Relaxed point defects in ThMgPN (P4/nmm)

Each is one defect in a periodic cell, named by the atoms that it adds and removes. Nearby atoms may have rearranged, and its site needn't be the most stable one. Unless it was free, the lattice is the bulk crystal's, which may come from another functional.

N in place of one Mg atom (Mg15N17P16Th16, charge -1), loosely relaxed in r2SCAN:
64
Lattice="-8.2597 -8.2597 0 8.2597 -8.2597 0 0 -8.2597 9.0649" pbc="T T T"
N -3.056 -13.431 0.042
N 1.074 -13.44 0.014
N -0.999 -11.371 0.01
N -7.187 -9.31 0.047
N -3.074 -9.31 0.046
N 5.196 -9.284 0.007
N -5.125 -7.24 0.011
N 3.126 -7.225 0.009
N -0.982 -15.504 0.079
N -5.125 -11.368 0.057
Th -3.02 -11.405 1.135
Th 1.107 -11.375 1.109
Th 5.167 -11.373 1.105
Th -3.062 -7.198 1.115
Th 1.04 -7.239 1.091
Th 1.033 -3.137 1.107
Th 1.097 -15.492 1.24
Th 5.191 -7.254 1.157
P 3.212 -13.216 2.781
P -1.159 -17.676 3.01
P -0.97 -13.444 3.042
P -5.152 -13.303 3.024
P 3.074 -9.202 3.001
P -1.064 -5.242 2.999
P -1.102 -9.257 3.055
P -5.397 -8.752 3.35
N 1.617 -15.891 4.086
Mg 1.318 -13.676 4.35
Mg 3.097 -11.341 4.446
Mg 0.804 -17.745 4.54
Mg -0.938 -15.53 4.495
Mg -5.137 -15.434 4.527
Mg 4.963 -13.624 4.534
Mg -3.065 -13.381 4.523
Mg 7.07 -11.501 4.535
Mg -0.998 -11.357 4.524
Mg 1.037 -9.284 4.547
Mg 1.025 -5.163 4.496
Mg -3.129 -17.556 4.576
Mg -5.214 -11.255 4.582
Mg -3.186 -9.066 4.642
Mg -1.015 -7.21 4.615
P 1.281 -15.655 5.916
P -3.048 -15.461 6.02
P 1.072 -11.417 5.992
P -3.116 -11.289 6.004
P 0.942 -19.699 6.067
P 5.078 -11.402 6.071
P 1.097 -7.214 6.064
P 5.317 -15.431 6.257
Th -1.021 -17.588 7.935
Th 3.149 -17.524 7.907
Th -5.15 -13.455 7.919
Th -1.014 -13.406 7.885
Th 3.162 -13.429 7.928
Th -0.988 -21.742 7.955
Th -5.135 -17.575 7.972
Th -0.99 -9.26 7.96
N 3.121 -19.613 8.994
N 1.053 -17.547 9.025
N -0.996 -15.491 8.991
N -3.061 -13.425 8.999
N 1.052 -13.441 9.005
N -0.999 -11.374 9.032

N in place of one Mg atom (Mg15N17P16Th16, charge -3), loosely relaxed in r2SCAN:
64
Lattice="-8.2597 -8.2597 0 8.2597 -8.2597 0 0 -8.2597 9.0649" pbc="T T T"
N -3.123 -13.421 0.043
N -1.058 -11.335 0.039
N -3.154 -9.278 0.044
N 1.003 -9.253 0.05
N 5.138 -9.259 0.005
N 7.197 -7.216 0.003
N -3.165 -5.143 0.031
N -1.054 -3.093 0.034
N -1.096 -7.207 0.106
N 3.075 -7.219 0.075
N 1 -5.171 0.064
Th 1.036 -11.342 1.148
Th 5.111 -11.325 1.13
Th 1.088 -15.469 1.169
Th -3.153 -11.327 1.165
Th -3.327 -7.197 1.23
Th 0.975 -7.213 1.199
Th 5.169 -7.214 1.158
Th 1.021 -3.063 1.158
N 2.775 -14.67 2.716
P 3.197 -12.981 2.835
P -5.128 -9.566 2.892
P -5.119 -13.55 3.033
P -0.964 -17.558 3.078
P -0.9 -13.507 3.08
P 3.113 -9.356 3.084
P -1.038 -9.325 3.097
P -1.027 -5.185 3.082
Mg 1.488 -13.974 4.314
Mg -3.05 -17.595 4.55
Mg 1.27 -17.44 4.54
Mg -3.028 -13.483 4.529
Mg -5.118 -11.455 4.492
Mg -3.241 -9.206 4.542
Mg 1.055 -5.207 4.547
Mg -0.975 -19.622 4.577
Mg -5.135 -15.547 4.572
Mg -0.966 -15.525 4.649
Mg 5.068 -13.47 4.556
Mg -0.935 -11.452 4.578
Mg 1.019 -9.323 4.592
Mg -1.06 -7.243 4.605
Mg 3.055 -11.359 4.714
P 1.11 -19.644 6.038
P -3.075 -11.404 6.03
P -3.079 -15.523 6.078
P 5.177 -15.465 6.111
P 5.216 -11.354 6.119
P 1.06 -7.245 6.068
P 1.018 -15.539 6.214
P 1.04 -11.347 6.168
Th -5.197 -17.575 7.918
Th 3.056 -17.48 7.927
Th -5.195 -13.373 7.903
Th -1.045 -9.275 7.945
Th -1.066 -21.668 7.97
Th -1.084 -17.491 8.007
Th 3.058 -13.456 7.958
Th -1.06 -13.441 7.997
N -5.183 -15.49 8.946
N 3.071 -19.557 9.002
N 1.031 -21.647 9.063
N 3.077 -11.386 9.061
N 1.02 -9.311 9.059

N in place of one Mg atom (Mg15N17P16Th16, charge -5), loosely relaxed in r2SCAN:
64
Lattice="-8.2597 -8.2597 0 8.2597 -8.2597 0 0 -8.2597 9.0649" pbc="T T T"
N -1.03 -11.395 0.034
N 1.005 -9.319 0.013
N 5.157 -9.325 0.03
N 3.083 -7.267 0.033
N 1.008 -5.232 0.028
N 5.146 -5.236 0.014
N -1.06 -3.139 0.029
N -1.024 -15.55 0.062
N 1.051 -13.474 0.062
N -1.075 -7.284 0.074
N -3.16 -5.214 0.052
Th -3.148 -11.412 1.102
Th 1.045 -11.407 1.137
Th 5.111 -11.415 1.141
Th 1.003 -7.28 1.148
Th 5.159 -7.28 1.141
Th 1.051 -3.149 1.12
Th 1.142 -15.584 1.209
Th -3.266 -7.328 1.213
P -5.122 -9.831 2.638
P 3.072 -13.161 2.937
N -5.185 -8.065 2.864
P 3.09 -9.191 3.002
P -0.89 -17.466 3.086
P -5.202 -13.378 3.083
P -1.044 -13.374 3.069
P -1.175 -9.215 3.086
P -1.067 -5.125 3.072
Mg -3.038 -17.496 4.487
Mg 1.911 -16.802 4.55
Mg -5.172 -15.452 4.545
Mg 5.016 -13.475 4.546
Mg 1.137 -13.42 4.548
Mg 3.096 -11.243 4.509
Mg 0.978 -9.238 4.491
Mg -0.917 -19.521 4.579
Mg -0.97 -15.449 4.611
Mg -7.261 -13.411 4.591
Mg -3.119 -13.351 4.573
Mg -1.129 -11.28 4.572
Mg -3.543 -9.022 4.563
Mg -1.108 -7.192 4.62
Mg -5.276 -11.208 4.756
P -3.117 -15.468 6.041
P 1.023 -11.268 6.005
P 5.165 -11.285 5.999
P 1.04 -7.247 6.058
P 0.956 -19.781 6.248
P 5.237 -15.379 6.208
P 0.912 -15.276 6.248
P -3.087 -11.371 6.157
Th -5.18 -17.637 7.874
Th 3.091 -17.579 7.869
Th 3.078 -13.54 7.908
Th -5.189 -13.442 7.927
Th -1.01 -21.76 7.986
Th -1.044 -17.586 7.969
Th -1.081 -13.506 7.998
Th -1.054 -9.331 7.966
N 3.078 -11.461 8.921
N -3.134 -17.608 9.013
N -5.181 -15.544 8.979
N 1.036 -9.35 9.044
N 3.083 -19.645 9.057

N in place of one Mg atom (Mg15N17P16Th16, charge +2, atomic moments summing to 0.4 μB), relaxed in r2SCAN:
64
Lattice="-8.2597 -8.2597 0 8.2597 -8.2597 0 0 -8.2597 9.0649" pbc="T T T"
N 1.036 -13.4 0.031
N -7.223 -9.31 0.032
N -3.111 -9.311 0.034
N -3.111 -5.14 0.033
N -5.164 -11.361 0.052
N 3.096 -11.349 0.052
Th 1.031 -15.485 1.139
Th -3.085 -11.409 1.134
Th 1.008 -11.3 1.124
Th 5.175 -11.3 1.133
Th -3.111 -7.226 1.141
Th 1.008 -7.225 1.094
Th 5.177 -7.226 1.097
Th 1.008 -3.151 1.123
P -1.024 -17.568 2.998
P -1.023 -13.402 2.997
P -5.161 -13.349 3.032
P 3.098 -9.361 3.032
P -1.038 -9.302 2.997
P -1.039 -5.148 2.998
P 3.1 -13.918 3.274
P -5.16 -8.791 3.274
Mg -0.981 -15.485 4.444
Mg 0.995 -17.59 4.534
N 3.099 -15.485 4.531
Mg -7.235 -13.406 4.531
Mg -3.083 -13.406 4.528
Mg 0.995 -13.381 4.535
Mg 5.205 -13.381 4.533
Mg -1.03 -11.354 4.529
Mg 7.229 -11.357 4.531
Mg -3.054 -9.328 4.531
Mg 1.025 -9.303 4.531
Mg 5.176 -9.304 4.529
Mg -1.083 -7.225 4.452
Mg 3.099 -7.225 4.524
Mg 3.099 -11.41 4.6
Mg -5.161 -11.301 4.6
P 1.581 -15.485 5.782
P 4.651 -15.485 5.789
P -3.018 -15.484 6.022
P 0.961 -7.225 6.024
P 1.023 -19.604 6.065
P 1.022 -11.365 6.065
P 5.181 -11.361 6.064
P -3.079 -11.347 6.063
Th -0.981 -21.658 7.931
Th -1.092 -17.571 7.933
Th 3.1 -17.542 7.918
Th -1.092 -13.399 7.932
Th 3.1 -13.426 7.916
Th -0.98 -9.312 7.934
Th -5.166 -17.57 7.965
Th -5.166 -13.4 7.965
N 1.009 -17.539 9.02
N 5.179 -17.542 9.03
N -1.041 -15.485 9.011
N 7.232 -15.484 9.001
N 1.009 -13.43 9.019
N 5.179 -13.427 9.031
N -1.038 -19.613 9.062
N -5.165 -15.484 9.061
N 3.098 -15.484 9.063
N -1.038 -11.358 9.063

N in place of one Mg atom (Mg15N17P16Th16, charge -2, atomic moments summing to 0.6 μB), loosely relaxed in r2SCAN:
64
Lattice="-8.2597 -8.2597 0 8.2597 -8.2597 0 0 -8.2597 9.0649" pbc="T T T"
N 1.029 -13.427 0.005
N -1.039 -11.37 0.027
N -3.108 -9.306 0.012
N 5.15 -9.31 0.013
N 5.148 -5.19 0.031
N -1.031 -3.125 0.002
N 1.021 -9.305 0.055
N 3.088 -7.255 0.064
N -1.063 -7.248 0.084
N 1.022 -5.198 0.052
Th -3.133 -11.368 1.146
Th 1.021 -11.379 1.135
Th 5.163 -11.382 1.118
Th 1.04 -3.098 1.142
Th 1.035 -15.539 1.162
Th -3.174 -7.254 1.161
Th 5.175 -7.252 1.159
Th 1.008 -7.249 1.191
N 2.33 -14.496 2.874
P -5.12 -9.441 2.872
P -5.154 -13.499 3.03
P 3.316 -13.15 2.953
P -0.953 -17.506 3.053
P -1.015 -13.443 3.058
P -1.04 -9.287 3.067
P 3.121 -9.35 3.063
P -1.023 -5.163 3.093
Mg -0.939 -19.565 4.548
Mg -3.042 -17.554 4.529
Mg 1.283 -17.325 4.537
Mg 1.252 -13.7 4.489
Mg -5.146 -11.375 4.47
Mg -1.026 -11.39 4.545
Mg -3.244 -9.159 4.538
Mg -1.004 -15.483 4.634
Mg -7.201 -13.436 4.576
Mg -3.089 -13.437 4.552
Mg 1.026 -9.329 4.561
Mg 3.109 -7.27 4.551
Mg -1.031 -7.248 4.606
Mg 5.182 -13.479 4.688
Mg 3.112 -11.322 4.702
P 1.111 -19.588 6.043
P -3.112 -11.342 6.037
P -3.109 -15.501 6.072
P 1.032 -11.426 6.063
P 5.239 -11.322 6.089
P 1.071 -7.256 6.071
P 0.959 -15.495 6.246
P 5.221 -15.485 6.161
Th -5.165 -17.574 7.927
Th 3.077 -17.554 7.948
Th -5.175 -13.435 7.923
Th -1.06 -9.305 7.925
Th -1.053 -21.715 7.959
Th -1.031 -17.548 7.961
Th -1.019 -13.476 7.954
Th 3.076 -13.489 7.954
N -5.155 -15.508 9.022
N 3.091 -11.397 9.041
N 1.024 -9.352 9.019
N 3.091 -19.627 9.063
N 7.194 -15.513 9.06
N -3.111 -13.443 9.061

N in place of one Mg atom (Mg15N17P16Th16, charge -4, atomic moments summing to 0.3 μB), loosely relaxed in r2SCAN:
64
Lattice="-8.2597 -8.2597 0 8.2597 -8.2597 0 0 -8.2597 9.0649" pbc="T T T"
N 1.046 -13.464 0.047
N -1.032 -11.395 0.03
N 1.003 -9.313 0.03
N 5.157 -9.317 0.035
N 3.084 -7.263 0.046
N -3.154 -5.205 0.045
N 1.005 -5.232 0.023
N 5.152 -5.234 0.009
N -1.059 -3.141 0.02
N -1.024 -15.539 0.053
N -1.076 -7.276 0.076
Th -3.144 -11.419 1.103
Th 1.041 -11.408 1.142
Th 5.114 -11.412 1.141
Th 5.165 -7.274 1.149
Th 1.042 -3.152 1.118
Th 1.134 -15.563 1.2
Th -3.266 -7.305 1.216
Th 0.998 -7.273 1.157
P -5.142 -9.857 2.697
P 3.081 -13.162 2.922
N -5.204 -8.079 2.87
P 3.1 -9.178 3.018
P -0.868 -17.453 3.097
P -5.19 -13.368 3.081
P -1.028 -13.377 3.078
P -1.164 -9.213 3.078
P -1.069 -5.124 3.083
Mg 1.728 -16.898 4.441
Mg -3.034 -17.489 4.498
Mg 1.167 -13.45 4.548
Mg 5.003 -13.486 4.546
Mg 3.1 -11.247 4.502
Mg 0.985 -9.236 4.501
Mg -3.513 -9.014 4.502
Mg -0.925 -19.518 4.577
Mg -5.167 -15.439 4.556
Mg -0.973 -15.442 4.628
Mg -7.264 -13.404 4.589
Mg -3.102 -13.357 4.571
Mg -1.109 -11.276 4.568
Mg -1.107 -7.198 4.623
Mg -5.248 -11.29 4.746
P 1.031 -11.283 6.009
P 5.167 -11.29 6.003
P -3.11 -15.457 6.055
P -3.092 -11.342 6.14
P 1.036 -7.232 6.061
P 0.981 -19.726 6.224
P 5.21 -15.413 6.195
P 0.951 -15.339 6.234
Th -5.179 -17.632 7.877
Th 3.085 -17.568 7.907
Th 3.078 -13.533 7.914
Th -5.186 -13.437 7.925
Th -1.014 -21.75 7.972
Th -1.049 -17.579 7.979
Th -1.079 -13.507 7.988
Th -1.049 -9.327 7.966
N 3.079 -11.45 8.938
N -5.181 -15.534 8.984
N 3.083 -19.635 9.057
N -3.147 -17.603 9.05
N 1.045 -9.344 9.057

P in place of one Th atom (Mg16N16P17Th15, charge +1), loosely relaxed in r2SCAN:
64
Lattice="-8.2597 -8.2597 0 8.2597 -8.2597 0 0 -8.2597 9.0649" pbc="T T T"
P 1.041 -15.485 0.022
N -3.059 -13.449 0.016
N -0.996 -11.387 0.017
N 3.079 -11.388 0.021
N -5.184 -11.322 0.016
N -3.126 -9.259 0.014
N 5.201 -9.261 0.015
N -3.127 -5.191 0.015
N -0.993 -3.061 0.014
N 1.038 -9.312 0.082
N -1.05 -7.224 0.087
N 3.129 -7.226 0.083
N 1.036 -5.135 0.08
Th -3.095 -11.353 1.17
Th 1.038 -11.44 1.156
Th 5.17 -11.355 1.172
Th -3.18 -7.225 1.158
Th 1.039 -7.223 1.214
Th 5.255 -7.225 1.16
Th 1.039 -3.007 1.16
P -1.097 -17.605 3.041
P -5.148 -13.405 3.029
P -1.097 -13.365 3.042
P 3.156 -13.356 3.036
P -5.104 -9.353 3.037
P -1.053 -9.312 3.026
P 3.11 -9.307 3.027
P -1.052 -5.141 3.026
Mg 1.033 -17.541 4.475
Mg -1.03 -15.485 4.484
Mg 3.089 -15.485 4.469
Mg -7.229 -13.404 4.518
Mg 1.033 -13.43 4.474
Mg 1.03 -9.308 4.518
Mg -1.053 -7.227 4.512
Mg 3.107 -7.227 4.516
Mg -1.052 -19.607 4.574
Mg -3.095 -17.566 4.577
Mg -3.095 -13.406 4.578
Mg 5.155 -13.402 4.574
Mg -1.052 -11.364 4.576
Mg 3.109 -11.361 4.574
Mg -5.15 -11.35 4.574
Mg -3.105 -9.309 4.575
P 1.033 -15.485 6.046
P 1.028 -7.227 6.007
P 1.031 -19.621 6.087
P -3.11 -15.486 6.092
P 5.166 -15.485 6.082
P -3.099 -11.356 6.146
P 1.032 -11.351 6.089
P 5.161 -11.355 6.146
Th -1.071 -21.631 7.867
Th -5.104 -17.6 7.861
Th -5.106 -13.368 7.861
Th -1.071 -9.335 7.864
Th -0.998 -17.525 7.985
Th 3.082 -17.526 7.984
Th -1.002 -13.443 7.983
Th 3.082 -13.445 7.987
N -0.736 -23.745 9.019
N 1.039 -21.968 9.015
N -7.22 -17.262 9.015
N -5.45 -15.485 9.016

P in place of one Th atom (Mg16N16P17Th15, charge -1), loosely relaxed in r2SCAN:
64
Lattice="-8.2597 -8.2597 0 8.2597 -8.2597 0 0 -8.2597 9.0649" pbc="T T T"
N -0.941 -15.594 0.03
N -1.063 -11.356 0.019
N 3.118 -11.335 0.038
N -3.09 -9.331 0.017
N 1.02 -9.304 0.012
N -7.332 -9.205 0.031
N -1.036 -7.244 0.014
N 3.096 -7.241 0.027
N 1.023 -5.172 0.026
N 5.167 -5.22 0.017
N -3.073 -5.147 0.034
N 3.045 -3.097 0.019
P 0.503 -16.019 0.753
Th -3.111 -11.373 1.148
Th 1.028 -11.417 1.147
Th 1.008 -7.258 1.145
Th -3.155 -7.237 1.134
Th 5.142 -11.38 1.164
Th 5.125 -7.256 1.158
Th 1.006 -3.138 1.155
P -1.09 -17.601 3.01
P -5.155 -13.414 3.039
P -1.095 -13.344 3.005
P 3.185 -13.33 3.024
P -5.087 -9.363 3.004
P -1.011 -9.263 3.034
P 3.116 -9.261 3.042
P -1.008 -5.146 3.041
Mg 1.048 -17.53 4.423
Mg -1.009 -15.468 4.421
Mg 3.098 -15.476 4.412
Mg 1.046 -13.412 4.425
Mg -1.029 -11.343 4.527
Mg -3.089 -9.29 4.529
Mg 1.049 -9.278 4.546
Mg -1.025 -7.211 4.55
Mg -1.033 -19.604 4.561
Mg -3.085 -17.543 4.568
Mg -5.143 -15.469 4.56
Mg -7.213 -13.403 4.56
Mg -3.078 -13.397 4.561
Mg 5.176 -13.394 4.571
Mg -5.14 -11.342 4.562
Mg 3.124 -11.338 4.57
P 1.041 -19.568 6.034
P -3.045 -15.471 6.036
P 1.05 -15.469 5.968
P 5.151 -15.489 6.04
P 1.033 -11.356 6.046
P -3.07 -11.332 6.096
P 5.181 -11.34 6.112
P 1.045 -7.216 6.061
Th -1.147 -9.413 7.828
Th -1.046 -17.572 7.946
Th 3.061 -17.584 7.939
Th -1.059 -13.466 7.942
Th -0.968 -21.653 7.96
Th -5.126 -17.493 7.967
Th -5.211 -13.476 7.979
Th 3.093 -13.434 7.951
N 1.009 -21.517 8.932
N -4.998 -15.513 8.93
N 5.165 -17.548 9.039
N -1.021 -11.356 9.039

P in place of one Mg atom (Mg15N16P17Th16, charge +1), relaxed in r2SCAN:
64
Lattice="-8.2597 -8.2597 0 8.2597 -8.2597 0 0 -8.2597 9.0649" pbc="T T T"
N 1.032 -13.411 0.003
N -5.163 -11.352 0.018
N -1.035 -11.352 0.004
N 3.097 -11.358 0.016
N -3.099 -9.296 0.008
N -3.1 -5.154 0.007
N -1.036 -3.097 0.004
N 1.031 -1.038 0.005
Th 1.026 -15.485 1.123
Th -3.098 -11.375 1.134
Th 1.03 -11.34 1.135
Th 5.161 -11.338 1.137
Th -3.097 -7.224 1.124
Th 1.026 -7.227 1.125
Th 5.154 -7.225 1.119
Th 1.028 -3.11 1.133
P -1.013 -17.549 3.013
P -5.158 -13.417 3.014
P -1.013 -13.42 3.012
P 3.091 -13.445 3.02
P -5.167 -9.256 3.028
P -1.055 -9.29 3.018
P 3.102 -9.289 3.013
P -1.054 -5.162 3.018
Mg 1.044 -17.583 4.519
Mg -3.085 -17.546 4.528
Mg -5.158 -15.484 4.534
Mg -1.01 -15.484 4.496
P 3.088 -15.488 4.525
Mg -3.084 -13.423 4.527
Mg 1.048 -13.387 4.518
Mg 5.143 -13.407 4.527
Mg -5.164 -11.371 4.542
Mg -1.034 -11.352 4.536
Mg 7.223 -11.36 4.535
Mg 3.096 -11.338 4.539
Mg -3.113 -9.303 4.531
Mg 1.026 -9.287 4.524
Mg -1.053 -7.226 4.508
Mg 1.026 -5.163 4.525
P -3.049 -15.485 6.045
P 1.22 -15.487 5.981
P 5.015 -15.485 6.02
P 1.001 -7.226 6.046
P 1.033 -19.614 6.052
P -3.098 -11.353 6.051
P 1.035 -11.355 6.052
P 5.16 -11.356 6.052
Th -1.015 -21.669 7.937
Th -5.162 -17.558 7.94
Th -1.049 -17.563 7.941
Th 3.097 -17.559 7.934
Th -5.16 -13.412 7.936
Th -1.051 -13.405 7.94
Th 3.097 -13.412 7.937
Th -1.015 -9.3 7.937
N -1.028 -15.484 9.05
N 7.231 -15.485 9.041
N 5.166 -17.55 9.058
N 1.024 -17.55 9.055
N -5.162 -15.484 9.06
N 3.094 -15.486 9.058
N 1.021 -13.421 9.056
N 5.166 -13.421 9.057

Th in place of one N atom (Mg16N15P16Th17, charge +1, atomic moments summing to 1.2 μB), loosely relaxed in r2SCAN:
64
Lattice="-8.2597 -8.2597 0 8.2597 -8.2597 0 0 -8.2597 9.0649" pbc="T T T"
N -0.807 -15.486 0.049
N -2.986 -13.476 0.01
N -5.023 -11.483 0.048
N -0.921 -11.429 0.024
N 3.236 -11.231 0.049
N -3.018 -9.378 0.009
N 1.103 -9.291 0.044
N 5.273 -9.236 0.012
N -1.002 -7.229 0.035
N 1.103 -5.164 0.045
N -3.02 -5.08 0.01
N -0.919 -3.027 0.025
N 3.17 -7.228 0.097
Th 1.16 -11.389 1.131
Th -3.048 -7.229 1.074
Th 1.161 -3.066 1.134
Th -2.94 -11.428 1.223
Th 5.321 -11.287 1.217
Th 1.084 -7.228 1.194
Th 5.266 -7.226 1.202
Th 0.831 -15.488 1.75
P -1.176 -9.409 2.891
P -1.178 -5.044 2.89
P 2.968 -13.462 3.013
P -5.211 -13.4 2.993
P -5.294 -9.251 3.015
P 3.048 -9.314 2.994
P -1.09 -17.501 3.1
P -1.092 -13.473 3.099
Mg -1.29 -7.227 4.184
Mg 0.908 -9.355 4.411
Mg 0.908 -5.098 4.408
Mg 5.068 -13.443 4.487
Mg -1.081 -11.377 4.527
Mg 3.009 -11.38 4.493
Mg -5.25 -11.335 4.491
Mg 7.179 -11.337 4.527
Mg -3.192 -9.271 4.486
Mg 2.957 -7.227 4.513
Mg 0.98 -17.525 4.644
Mg 3.018 -15.486 4.591
Mg -3.197 -13.47 4.554
Mg 0.98 -13.449 4.642
Mg 5.063 -9.244 4.555
Mg -1.119 -15.487 4.707
P 0.632 -7.225 5.604
P 5.131 -11.408 6.008
P -3.13 -11.307 6.006
P 0.984 -19.637 6.065
P 5.107 -15.487 6.05
P 0.982 -11.338 6.068
P -3.314 -15.486 6.172
P 0.977 -15.486 6.211
Th -4.823 -18.016 7.755
Th -4.823 -12.957 7.757
Th -0.991 -21.676 7.902
Th 3.186 -17.451 7.947
Th 3.185 -13.525 7.946
Th -0.992 -9.299 7.905
Th -0.907 -17.573 7.981
Th -6.384 -15.489 8.027
Th -0.909 -13.403 7.984
N 1.247 -21.742 8.946
N -7.015 -17.492 8.952

Th in place of one N atom (Mg16N15P16Th17, charge +3, atomic moments summing to 0.8 μB), loosely relaxed in r2SCAN:
64
Lattice="-8.2597 -8.2597 0 8.2597 -8.2597 0 0 -8.2597 9.0649" pbc="T T T"
N -3.018 -13.46 0.039
N -5.043 -11.447 0.018
N -0.95 -11.409 0.03
N 3.217 -11.268 0.018
N -3.043 -9.341 0.015
N 5.242 -9.255 0.039
N -1.005 -7.227 0.041
N -3.043 -5.114 0.015
N -0.95 -3.046 0.031
N -0.806 -15.487 0.061
N 1.089 -9.297 0.051
N 3.152 -7.228 0.095
N 1.089 -5.158 0.051
Th 1.137 -11.381 1.128
Th -3.036 -7.227 1.087
Th 1.138 -3.074 1.128
Th -2.981 -11.411 1.235
Th 5.278 -11.305 1.235
Th 1.071 -7.227 1.204
Th 5.242 -7.228 1.224
Th 0.818 -15.487 1.823
P -1.161 -9.384 2.913
P -1.161 -5.071 2.912
P 2.99 -13.479 3.018
P -5.166 -13.354 2.954
P 3.094 -9.36 2.955
P -5.271 -9.235 3.018
P -1.068 -17.52 3.079
P -1.068 -13.453 3.079
Mg -1.23 -7.228 4.251
Mg 0.966 -9.378 4.362
Mg 3.059 -7.227 4.389
Mg 0.966 -5.076 4.361
Mg -3.171 -13.469 4.536
Mg 5.087 -13.436 4.503
Mg -1.068 -11.37 4.537
Mg 3.036 -11.392 4.489
Mg -5.223 -11.322 4.489
Mg 7.192 -11.344 4.537
Mg -3.173 -9.279 4.503
Mg 5.089 -9.245 4.537
Mg 0.988 -17.527 4.648
Mg 3.031 -15.487 4.616
Mg 0.988 -13.446 4.648
Mg -1.129 -15.487 4.693
P 0.804 -7.227 5.525
P 5.144 -11.396 6.033
P -3.115 -11.319 6.033
P 1.006 -19.641 6.056
P 5.145 -15.487 6.05
P 1.006 -11.332 6.057
P -3.338 -15.487 6.195
P 0.975 -15.487 6.214
Th -4.817 -17.982 7.752
Th -4.817 -12.993 7.752
Th -1.078 -21.631 7.918
Th -1.078 -9.344 7.918
Th -0.917 -17.562 7.972
Th 3.162 -17.454 7.963
Th 3.162 -13.52 7.963
Th -0.918 -13.413 7.972
Th -6.615 -15.488 8.096
N 1.219 -21.719 8.911
N -7.041 -17.515 8.911

Th in place of one N atom (Mg16N15P16Th17, charge +5), loosely relaxed in r2SCAN:
64
Lattice="-8.2597 -8.2597 0 8.2597 -8.2597 0 0 -8.2597 9.0649" pbc="T T T"
N -3.024 -13.458 0.03
N -5.055 -11.44 0.01
N -0.965 -11.407 0.032
N 3.204 -11.274 0.01
N -3.067 -9.319 0.012
N 1.082 -9.299 0.041
N 5.236 -9.256 0.03
N -1.006 -7.227 0.037
N 1.082 -5.155 0.041
N -3.067 -5.136 0.013
N -0.965 -3.048 0.031
N -0.801 -15.487 0.067
N 3.15 -7.227 0.073
Th 1.126 -11.366 1.126
Th -2.998 -7.228 1.123
Th 1.126 -3.088 1.126
Th -3.001 -11.401 1.234
Th 5.259 -11.313 1.234
Th 1.073 -7.227 1.193
Th 5.217 -7.228 1.189
Th 0.774 -15.486 1.791
P -1.143 -9.383 2.915
P -1.143 -5.073 2.914
P 2.995 -13.471 3.007
P -5.14 -13.372 2.953
P 3.12 -9.342 2.954
P -5.265 -9.243 3.008
P -1.057 -17.473 3.098
P -1.057 -13.501 3.099
Mg -1.226 -7.228 4.282
Mg 0.98 -9.382 4.361
Mg 3.058 -7.227 4.396
Mg 0.98 -5.072 4.36
Mg 5.098 -13.43 4.504
Mg -1.052 -11.365 4.547
Mg 3.051 -11.388 4.492
Mg -5.209 -11.327 4.492
Mg 7.208 -11.35 4.546
Mg -3.162 -9.285 4.504
Mg 3.063 -15.487 4.592
Mg -3.165 -13.431 4.558
Mg 5.095 -9.282 4.559
Mg 1.015 -17.554 4.657
Mg 1.015 -13.42 4.657
Mg -1.122 -15.487 4.776
P 0.831 -7.227 5.518
P 5.155 -11.393 6.047
P -3.105 -11.321 6.048
P 1.014 -19.65 6.064
P 5.15 -15.487 6.051
P 1.015 -11.324 6.065
P -3.305 -15.487 6.16
P 1.007 -15.487 6.165
Th -4.841 -17.984 7.758
Th -4.841 -12.99 7.758
Th -1.099 -21.607 7.902
Th 3.147 -17.457 7.947
Th 3.148 -13.517 7.947
Th -1.099 -9.367 7.902
Th -0.928 -17.564 7.973
Th -6.707 -15.488 8.049
Th -0.928 -13.411 7.973
N 1.209 -21.748 8.94
N -7.051 -17.487 8.94

Th in place of one N atom (Mg16N15P16Th17, charge +7), loosely relaxed in r2SCAN:
64
Lattice="-8.2597 -8.2597 0 8.2597 -8.2597 0 0 -8.2597 9.0649" pbc="T T T"
N -3.016 -13.475 0.026
N -0.951 -11.415 0.025
N 1.077 -9.294 0.015
N 5.243 -9.24 0.025
N -0.994 -7.227 0.018
N 1.077 -5.161 0.015
N -0.951 -3.04 0.025
N 3.133 -7.227 0.071
N -0.84 -15.487 0.179
Th 1.149 -11.331 1.109
Th 1.149 -3.122 1.108
Th -3.003 -11.418 1.19
Th 5.256 -11.297 1.191
Th -2.87 -7.227 1.163
Th 1.074 -7.227 1.194
Th 5.135 -7.228 1.229
Th 0.541 -15.486 1.895
P 2.953 -13.509 2.937
P -1.093 -9.313 2.915
P -5.307 -9.205 2.937
P -1.092 -5.142 2.915
P -5.2 -13.412 2.98
P 3.06 -9.302 2.98
P -1.12 -17.484 3.135
P -1.121 -13.49 3.135
Mg 5.092 -13.48 4.432
Mg 3.025 -11.425 4.404
Mg -5.235 -11.29 4.404
Mg -3.168 -9.235 4.432
Mg -1.152 -7.228 4.407
Mg 7.208 -11.388 4.521
Mg -1.052 -11.326 4.521
Mg 0.982 -9.34 4.457
Mg 3.013 -7.227 4.471
Mg 0.982 -5.114 4.457
Mg 0.989 -17.547 4.646
Mg 3.038 -15.487 4.566
Mg -3.213 -13.411 4.562
Mg 0.989 -13.427 4.646
Mg 5.047 -9.303 4.561
Mg -1.187 -15.487 4.847
P 0.833 -7.228 5.89
P 5.158 -11.472 5.98
P -3.102 -11.243 5.981
P 1.019 -19.631 6.056
P 0.983 -15.487 6.144
P 5.134 -15.488 6.05
P 1.019 -11.343 6.055
P -3.384 -15.487 6.207
Th -4.844 -18.169 7.599
Th -4.845 -12.807 7.6
Th -1.033 -21.688 7.938
Th -0.92 -17.579 7.945
Th 3.161 -17.413 7.913
Th 3.161 -13.561 7.912
Th -0.92 -13.395 7.946
Th -1.033 -9.286 7.938
Th -6.169 -15.487 8.287
N 1.316 -21.826 8.916
N -6.944 -17.409 8.915
N 3.208 -19.481 9.048
N -3.151 -17.526 9.016
N -3.151 -13.447 9.016
N 3.208 -11.493 9.048
